Relaxed surfaces of SmCoGe2 (Immm)

Miller indices refer to the conventional cell with roughly a = 4.2 Å, b = 8.5 Å, c = 15.9 Å. A slab's termination, or an adsorbate's site, needn't be the most stable one. Unless it was free, the lattice is the bulk crystal's, which may come from another functional.

A (001) slab (8 Co, 16 Ge and 8 Sm atoms), relaxed in RPBE:
32
Lattice="8.5134 0 0 0 8.8088 0 0 0 23.4535" pbc="T T F"
Sm 0.057 2.075 8.112
Sm 0.057 6.733 8.112
Ge 2.007 0 8.911
Ge 6.55 0 8.964
Ge 6.745 4.404 9.158
Ge 1.881 4.404 9.26
Co 2.114 2.169 10.096
Co 6.43 2.187 10.084
Co 2.114 6.64 10.096
Co 6.43 6.622 10.084
Ge 4.239 3.016 10.678
Ge 4.239 5.793 10.678
Sm 4.206 0 10.897
Ge 0.047 2.981 10.984
Ge 0.047 5.827 10.984
Sm 0.074 0 11.148
Sm 6.311 4.404 12.305
Ge 6.338 1.423 12.47
Ge 6.338 7.386 12.47
Sm 2.179 4.404 12.556
Ge 2.146 1.389 12.775
Ge 2.146 7.42 12.775
Co 4.271 2.236 13.358
Co 8.469 2.218 13.369
Co 4.271 6.573 13.358
Co 8.469 6.591 13.369
Ge 4.505 0 14.194
Ge 8.154 0 14.295
Ge 4.378 4.404 14.542
Ge 8.348 4.404 14.489
Sm 6.329 2.329 15.342
Sm 6.329 6.48 15.342

A (001) slab with C added as an adsorbate (1 C, 8 Co, 16 Ge and 8 Sm atoms), relaxed in RPBE with the first 16 atoms held:
33
Lattice="8.5134 0 0 0 8.8088 0 0 0 23.4535" pbc="T T F"
Sm 0.057 2.075 6.862
Sm 0.057 6.733 6.862
Ge 2.007 0 7.661
Ge 6.55 0 7.714
Ge 6.745 4.404 7.908
Ge 1.881 4.404 8.01
Co 2.114 2.169 8.846
Co 6.43 2.187 8.834
Co 2.114 6.64 8.846
Co 6.43 6.622 8.834
Ge 4.239 3.016 9.428
Ge 4.239 5.793 9.428
Sm 4.206 0 9.647
Ge 0.047 2.981 9.734
Ge 0.047 5.827 9.734
Sm 0.074 0 9.898
Ge 6.287 1.431 11.183
Sm 6.413 4.44 11.172
Ge 6.291 7.402 11.214
Ge 2.17 1.398 11.432
Sm 2.013 4.414 11.525
Ge 2.121 7.428 11.512
Co 8.472 2.117 12.021
Co 4.257 2.312 12.1
Co 4.239 6.628 12.113
Co 8.428 6.706 12.104
Ge 4.39 0.133 12.934
Ge 8.04 0.01 13.037
C 8.395 3.543 13.022
Ge 4.355 4.447 13.316
Ge 8.36 5.163 13.965
Sm 6.421 2.455 14.104
Sm 5.98 6.773 14.197

A (001) slab with C added as an adsorbate (1 C, 8 Co, 16 Ge and 8 Sm atoms), relaxed in RPBE with the first 16 atoms held:
33
Lattice="8.5134 0 0 0 8.8088 0 0 0 23.4535" pbc="T T F"
Sm 0.057 2.075 6.862
Sm 0.057 6.733 6.862
Ge 2.007 0 7.661
Ge 6.55 0 7.714
Ge 6.745 4.404 7.908
Ge 1.881 4.404 8.01
Co 2.114 2.169 8.846
Co 6.43 2.187 8.834
Co 2.114 6.64 8.846
Co 6.43 6.622 8.834
Ge 4.239 3.016 9.428
Ge 4.239 5.793 9.428
Sm 4.206 0 9.647
Ge 0.047 2.981 9.734
Ge 0.047 5.827 9.734
Sm 0.074 0 9.898
Ge 6.395 1.419 11.179
Sm 6.236 4.44 11.158
Ge 6.379 7.401 11.223
Sm 2.261 4.41 11.45
Ge 2.117 1.386 11.45
Ge 2.165 7.434 11.524
Co 4.259 2.156 11.916
Co 8.477 2.288 12.111
Co 8.493 6.649 12.119
Co 4.296 6.675 12.096
Ge 4.618 0.025 12.925
C 4.332 3.6 12.894
Ge 8.232 0.145 13.065
Ge 8.373 4.446 13.288
Ge 4.272 5.148 13.965
Sm 6.243 2.466 14.074
Sm 6.659 6.748 14.187

A (001) slab (16 Co, 32 Ge and 16 Sm atoms), relaxed in r2SCAN:
64
Lattice="8.395 0 0 0 8.668 0 0 0 31.1992" pbc="T T F"
Sm 0 2.06 8.072
Sm 0 6.608 8.072
Ge 1.938 0 8.941
Ge 6.457 0 8.941
Ge 1.776 4.334 9.178
Ge 6.619 4.334 9.178
Co 2.08 2.144 10.046
Co 6.315 2.144 10.046
Co 2.08 6.524 10.046
Co 6.315 6.524 10.046
Ge 4.197 2.964 10.617
Ge 4.197 5.704 10.617
Sm 4.197 0 10.838
Ge 0 2.923 10.904
Ge 0 5.745 10.904
Sm 0 0 11.112
Sm 2.149 4.334 12.313
Sm 6.246 4.334 12.313
Ge 2.149 1.387 12.518
Ge 6.246 1.387 12.518
Ge 2.149 7.281 12.518
Ge 6.246 7.281 12.518
Co 0 2.141 13.268
Co 4.197 2.156 13.305
Co 0 6.527 13.268
Co 4.197 6.512 13.305
Ge 4.197 0 14.24
Ge 0 0 14.307
Ge 0 4.334 14.356
Ge 4.197 4.334 14.36
Sm 2.094 2.249 15.6
Sm 6.301 2.249 15.6
Sm 2.094 6.419 15.6
Sm 6.301 6.419 15.6
Ge 0 4.334 16.843
Ge 4.197 4.334 16.839
Ge 0 0 16.892
Ge 4.197 0 16.959
Co 0 2.141 17.931
Co 4.197 2.156 17.894
Co 0 6.527 17.931
Co 4.197 6.512 17.894
Ge 2.149 1.387 18.681
Ge 6.246 1.387 18.681
Ge 2.149 7.281 18.681
Ge 6.246 7.281 18.681
Sm 2.149 4.334 18.886
Sm 6.246 4.334 18.886
Sm 0 0 20.087
Ge 0 2.923 20.295
Ge 0 5.745 20.295
Sm 4.197 0 20.361
Ge 4.197 2.964 20.582
Ge 4.197 5.704 20.582
Co 2.08 2.144 21.153
Co 6.315 2.144 21.153
Co 2.08 6.524 21.153
Co 6.315 6.524 21.153
Ge 1.776 4.334 22.021
Ge 6.619 4.334 22.021
Ge 1.938 0 22.258
Ge 6.457 0 22.258
Sm 0 2.06 23.127
Sm 0 6.608 23.127

A (001) slab (8 Co, 16 Ge and 8 Sm atoms), relaxed in r2SCAN with the first 13 atoms held:
32
Lattice="4.1975 0 0 0 8.668 0 0 0 29.9544" pbc="T T F"
Sm 2.099 4.334 12.315
Ge 2.099 1.394 12.531
Ge 2.099 7.274 12.531
Co 0 2.144 13.287
Co 0 6.524 13.287
Ge 0 0 14.281
Ge 0 4.334 14.355
Sm 2.099 2.255 15.6
Sm 2.099 6.413 15.6
Ge 0 4.334 16.844
Ge 0 0 16.918
Co 0 2.144 17.912
Co 0 6.524 17.912
Sm 0 2.097 8.081
Sm 0 6.571 8.081
Ge 2.099 0 8.762
Ge 2.099 4.334 8.933
Co 2.099 2.193 10.007
Co 2.099 6.475 10.007
Ge 0 2.936 10.881
Ge 0 5.732 10.881
Sm 0 0 10.96
Ge 2.099 1.401 18.675
Ge 2.099 7.267 18.675
Sm 2.099 4.334 18.831
Sm 0 0 20.129
Ge 0 2.938 20.456
Ge 0 5.73 20.456
Co 2.099 2.108 21.171
Co 2.099 6.56 21.171
Ge 2.099 4.334 21.934
Ge 2.099 0 22.072

A (105) slab (20 Co, 40 Ge and 20 Sm atoms), relaxed in r2SCAN:
80
Lattice="8.668 0 0 -4.334 13.1167 0 0 0 26.715" pbc="T T F"
Ge 0 0.276 8.138
Sm 4.334 5.745 8.075
Ge 2.977 3.139 8.247
Ge 5.691 3.139 8.247
Co -2.168 8.06 8.191
Co 2.168 8.059 8.191
Sm 0 3.251 8.266
Ge 4.334 8.761 8.35
Ge 4.334 0.359 8.415
Ge -1.324 5.967 8.375
Ge 1.324 5.967 8.374
Ge 0 8.708 8.498
Sm -2.222 11.063 8.605
Sm 2.222 11.062 8.605
Co 2.136 1.069 8.874
Co 6.532 1.069 8.875
Co 2.167 4.657 10.167
Co 6.501 4.657 10.168
Ge 4.334 10.147 10.592
Ge 0 10.237 10.711
Sm 4.334 2.437 10.828
Ge 1.378 2.554 10.802
Ge 7.29 2.554 10.802
Sm -2.242 7.755 10.813
Sm 2.242 7.755 10.812
Ge -1.429 13.012 10.829
Ge 1.429 13.012 10.829
Ge 0 5.279 10.943
Ge 4.334 5.329 11.011
Sm 4.334 13.071 11
Co -2.164 10.873 11.503
Co 2.164 10.873 11.503
Co 2.145 1.398 12.729
Co 6.523 1.398 12.73
Ge 4.334 6.818 13.024
Ge 0 6.856 13.107
Ge -1.375 9.534 13.248
Ge 1.375 9.535 13.248
Sm 0 12.202 13.278
Sm 2.228 4.406 13.358
Sm 6.44 4.406 13.357
Sm 4.334 9.726 13.437
Ge -2.959 12.394 13.467
Ge 2.959 12.394 13.467
Ge 0 1.955 13.608
Ge 4.334 1.993 13.691
Co -2.145 7.414 13.986
Co 2.145 7.414 13.985
Co -2.17 11.055 15.212
Co 2.17 11.055 15.212
Ge 4.334 3.483 15.704
Sm 0 8.857 15.715
Ge 0 3.533 15.772
Sm 2.242 1.057 15.902
Sm 6.426 1.057 15.903
Ge -1.378 6.258 15.913
Ge 1.378 6.258 15.913
Sm 4.334 6.374 15.887
Ge -2.905 8.916 15.886
Ge 2.905 8.916 15.886
Ge 4.334 11.692 16.004
Ge 0 11.782 16.123
Co 2.167 4.155 16.547
Co 6.501 4.155 16.548
Co -2.136 7.743 17.841
Co 2.136 7.743 17.84
Sm -2.112 10.866 18.11
Sm 2.112 10.866 18.11
Ge 0 0.104 18.217
Ge 1.324 2.844 18.34
Ge 7.344 2.844 18.341
Ge 4.334 8.452 18.3
Ge 4.334 0.051 18.365
Sm 0 5.56 18.449
Co 2.168 0.752 18.524
Co 6.5 0.752 18.524
Ge 2.977 5.673 18.468
Ge 5.691 5.673 18.468
Sm 4.334 3.066 18.64
Ge 0 8.536 18.577

A (103) slab (16 Co, 32 Ge and 16 Sm atoms), relaxed in r2SCAN:
64
Lattice="8.668 0 0 -4.334 10.0783 0 0 0 28.0144" pbc="T T F"
Ge -3.022 8.748 7.872
Ge 3.022 8.748 7.872
Sm 0 8.764 7.914
Ge 0 5.827 8.315
Ge 4.334 6.01 8.496
Co -2.151 6.724 8.87
Co 2.151 6.724 8.87
Sm 2.075 3.557 9.286
Sm 6.593 3.557 9.286
Co 2.177 0.359 9.361
Co 6.491 0.359 9.361
Ge 0 1.237 9.569
Ge 4.334 1.285 9.576
Ge -1.375 8.535 10.452
Ge 1.375 8.535 10.452
Sm 4.334 8.451 10.501
Ge 2.917 5.966 11.015
Ge 5.751 5.966 11.015
Sm 0 6.027 11.217
Ge 0 3.071 11.503
Ge 4.334 3.142 11.548
Co 2.18 4.028 12.128
Co 6.488 4.028 12.128
Sm 2.124 0.897 12.311
Sm 6.544 0.897 12.311
Co -2.149 7.863 12.575
Co 2.149 7.863 12.575
Ge 0 8.58 13.276
Ge 4.334 8.655 13.342
Sm 4.334 5.782 13.613
Ge -1.398 5.975 13.783
Ge 1.398 5.975 13.783
Ge 2.936 3.282 14.232
Ge 5.732 3.282 14.232
Sm 0 3.474 14.402
Ge 0 0.601 14.673
Ge 4.334 0.677 14.739
Co 2.185 1.394 15.44
Co 6.483 1.394 15.44
Sm -2.21 8.36 15.703
Sm 2.21 8.36 15.703
Co -2.154 5.228 15.886
Co 2.154 5.228 15.886
Ge 0 6.114 16.466
Ge 4.334 6.186 16.512
Sm 4.334 3.23 16.798
Ge 1.417 3.291 17
Ge 7.251 3.291 17
Sm 0 0.805 17.514
Ge 2.959 0.721 17.563
Ge 5.709 0.721 17.563
Ge 0 7.971 18.438
Ge 4.334 8.02 18.445
Sm -2.259 5.7 18.728
Sm 2.259 5.7 18.728
Co -2.157 8.898 18.654
Co 2.157 8.898 18.654
Co 2.183 2.533 19.144
Co 6.485 2.533 19.144
Ge 0 3.246 19.519
Ge 4.334 3.43 19.699
Ge 1.312 0.509 20.143
Sm 4.334 0.492 20.101
Ge 7.356 0.509 20.143

A (013) slab (12 Co, 24 Ge and 12 Sm atoms), relaxed in r2SCAN:
48
Lattice="4.1975 0 0 2.0987 15.1982 0 0 0 27.7936" pbc="T T F"
Sm 2.099 9.102 7.741
Ge 4.198 7 8.106
Co 4.198 11.827 8.129
Ge 2.099 4.082 8.304
Ge 4.198 14.088 8.409
Sm 4.198 1.718 8.558
Co 2.099 6.342 8.765
Ge 2.099 11.896 8.977
Ge 4.198 9.807 9.62
Co 2.099 0.355 10.154
Ge 2.099 2.836 10.487
Ge 2.099 14.451 10.485
Sm 4.198 5.174 10.571
Ge 2.099 7.744 10.584
Co 2.099 10.065 10.736
Sm 4.198 12.409 11.062
Sm 4.198 1.664 12.192
Co 2.099 4.038 12.591
Ge 4.198 14.866 12.737
Ge 2.099 6.408 12.84
Sm 4.197 8.978 12.828
Ge 2.099 11.378 12.816
Co 2.099 13.82 12.947
Ge 4.197 4.273 13.588
Ge 2.099 2.041 14.206
Co 2.099 7.692 14.847
Ge 2.099 10.134 14.978
Sm 4.197 12.534 14.966
Ge 2.099 15.105 14.954
Ge 4.197 6.646 15.056
Co 4.197 2.276 15.203
Sm 2.099 4.65 15.602
Sm 4.197 9.103 16.732
Co 2.099 11.447 17.058
Sm 2.099 1.14 17.222
Ge 2.099 13.769 17.21
Ge 4.197 3.478 17.306
Ge 2.099 7.062 17.309
Co 4.197 5.959 17.639
Ge 4.197 11.705 18.174
Ge 2.099 9.616 18.816
Co 2.099 15.171 19.029
Sm 2.099 4.597 19.236
Ge 4.197 7.425 19.384
Ge 4.198 2.232 19.49
Co 4.197 9.686 19.664
Ge 4.197 14.513 19.687
Sm 2.099 12.41 20.053
